Relaxed structures: amorphous Si86Al14 oxide

A learned potential made each cell by melting and quenching, and DFT then relaxed it at 0 K.

A cell of the glass, with its volume free (Al4O64Si29), relaxed in r2SCAN+rVV10:
97
Lattice="11.181 0 0 0 11.181 0 0 0 11.181" pbc="T T T"
Si 10.442 6.061 0.044
O 7.169 9.254 0.086
Si 3.42 3.653 0.318
Si 1.729 10.89 0.329
Si 10.135 0.942 0.432
O 1.698 9.253 0.439
O 10.086 7.454 0.75
Si 7.345 10.757 0.728
O 8.895 11.159 0.685
Si 4.22 6.498 0.753
O 0.296 0.227 0.9
O 10.648 4.892 1.138
O 9.964 2.356 1.184
O 2.714 6.936 1.166
O 2.838 0.256 1.343
Si 2.048 8.309 1.721
O 3.377 3.538 1.923
Si 10.535 3.576 2.067
O 5.084 6.149 2.08
Si 10.248 7.82 2.337
O 7.061 10.493 2.307
O 6.925 7.876 2.569
O 0.659 8.036 2.558
O 0.788 3.178 2.726
O 3.157 8.998 2.674
O 9.3 9.077 2.741
Al 3.509 10.674 2.714
Si 2.332 3.502 3.128
Si 7.695 9.21 3.055
O 9.421 3.958 3.192
Si 6.109 6.643 3.213
O 9.674 6.581 3.199
O 4.745 0.6 3.266
O 7.221 5.49 3.528
O 2.335 4.976 3.809
Si 8.813 5.346 3.779
O 2.955 2.441 4.191
Si 3.897 1.173 4.484
O 2.795 11.076 4.542
O 5.317 7.06 4.568
O 7.374 9.32 4.617
Si 2.062 5.38 5.339
O 9.066 5.354 5.38
O 0.529 5.857 5.535
O 11.153 0.8 5.604
O 3.746 8.987 5.643
O 1.034 9.383 5.681
O 3.065 6.501 5.843
Si 4.327 7.494 5.775
Si 2.507 10.007 5.807
O 4.744 1.263 5.852
O 10.767 3.502 6.082
O 2.328 4.009 6.178
Si 10.435 5.101 6.173
Si 7.808 9.236 6.151
Al 10.882 10.339 6.209
O 9.306 9.731 6.292
Si 10.908 2.01 6.602
O 7.646 7.741 6.781
O 6.724 10.216 6.907
O 6.291 3.009 7.03
Si 5.101 1.955 7.239
O 5.1 7.416 7.195
O 2.583 10.841 7.19
O 9.61 1.628 7.504
O 1.171 2.045 7.628
Si 2.344 3.29 7.588
O 10.265 5.592 7.698
Si 6.564 7.011 7.75
O 6.632 5.416 7.771
O 3.741 2.549 7.885
O 10.991 10.781 8.072
Si 6.924 3.914 8.249
Al 1.5 0.273 8.37
O 8.525 3.793 8.361
Si 6.602 10.725 8.42
O 5.674 0.951 8.473
Si 9.649 0.483 8.644
O 2.079 4.454 8.655
Si 9.686 4.714 8.935
O 8.165 11.015 8.869
O 6.829 7.466 9.281
O 5.683 9.744 9.311
O 10.899 3.773 9.483
O 6.355 3.343 9.622
Si 1.103 4.503 9.944
O 1.935 0.192 9.993
O 10.173 1.141 9.999
O 9.259 5.686 10.163
Al 5.659 1.904 10.269
Si 6.124 8.5 10.298
O 0.672 6.016 10.374
O 4.147 2.415 10.838
O 1.834 3.655 11.084
O 4.075 5.109 11.097
O 4.944 7.708 11.084
O 6.451 0.68 11.171
